Relaxed crystal structures

Pa2CuSi3 (P-6m2), relaxed in r2SCAN:
{"group": "P-6m2", "cell": {"a": 4.036, "c": 7.81}, "sites": [["Pa", "2g", 0, 0, 0.2593], ["Cu", "1c", "1/3", "2/3", 0], ["Si", "1d", "1/3", "2/3", 0.5], ["Si", "1e", "2/3", "1/3", 0], ["Si", "1f", "2/3", "1/3", 0.5]]}
